Relaxed surfaces of Zn3N2 (Ia-3)

Miller indices refer to the conventional cell with roughly a = 9.7 Å. A slab's termination, or an adsorbate's site, needn't be the most stable one. Unless it was free, the lattice is the bulk crystal's, which may come from another functional.

A (110) slab (32 N and 48 Zn atoms), relaxed in r2SCAN with the first 36 atoms held:
80
Lattice="8.4142 0 0 -2.8047 7.933 0 0 0 26.4812" pbc="T T F"
Zn 0.965 0.786 10.603
N 2.921 1.156 10.59
N 5.726 5.122 10.59
Zn 0.42 7.122 10.576
Zn 5.19 1.094 10.739
N 0.116 2.893 10.732
Zn 4.644 6.851 10.774
Zn 4.888 3.962 11.973
Zn 7.449 1.869 12.136
Zn 2.385 6.028 12.144
N 0.116 5.868 12.165
N 0 0 12.307
N 2.805 3.966 12.307
N 5.493 2.065 12.449
Zn 3.225 1.905 12.47
Zn -1.84 6.064 12.478
Zn 0.721 3.971 12.641
Zn 0.965 1.082 13.84
N 5.493 5.04 13.883
Zn 0.42 6.839 13.875
Zn 5.19 0.811 14.038
N -0.116 2.811 14.025
N 2.689 6.777 14.025
Zn 4.644 7.147 14.011
N 2.921 0.91 14.167
Zn 6.308 3.254 14.209
Zn 3.504 4.659 14.174
Zn 0.699 3.987 15.408
Zn 3.526 2.27 15.571
Zn 6.331 5.658 15.579
N -2.689 7.851 15.6
N 5.609 1.983 15.742
N 0 5.95 15.742
Zn 7.693 1.696 15.913
N 2.689 4.049 15.884
Zn 2.084 6.241 15.905
Zn 4.083 5.756 6.74
Zn 1.183 7.906 6.732
N 2.717 1.269 6.998
Zn 6.353 3.153 7.102
N 2.638 6.84 7.095
N -0.047 2.801 7.197
Zn 2.081 3.128 7.173
N 5.644 4.941 7.256
Zn 0.901 0.914 7.488
Zn 0.061 4.596 7.727
Zn 6.373 0.152 8.314
Zn -1.926 6.334 8.434
N 5.646 2.012 8.739
Zn 3.605 1.762 8.768
N 2.859 3.984 8.758
N 8.311 0.079 8.927
Zn 2.135 5.872 8.886
N -0.024 5.969 8.962
Zn -0.783 2.258 9.142
Zn 4.818 4.218 9.057
Zn 2.091 3.345 10.442
Zn -0.752 4.692 10.451
N 2.701 7.056 10.462
Zn -0.729 7.906 16.052
Zn 4.974 0.794 17.26
Zn 4.891 7.213 17.291
N 2.944 1.087 17.417
N -0.093 2.979 17.413
Zn 6.022 3.201 17.425
N 5.733 5.145 17.52
Zn 3.654 4.866 17.564
Zn -0.416 4.988 17.581
N 2.879 6.859 17.582
Zn 1.854 2.692 17.832
Zn 0.166 7.64 18.652
Zn -0.565 1.75 18.899
N 5.753 1.833 19.04
N 2.819 3.875 19.161
Zn -2.062 6.244 19.275
Zn 3.331 7.768 19.334
N 5.283 7.807 19.254
N -0.118 5.945 19.354
Zn 4.27 2.811 19.527
Zn 1.48 5.044 19.593
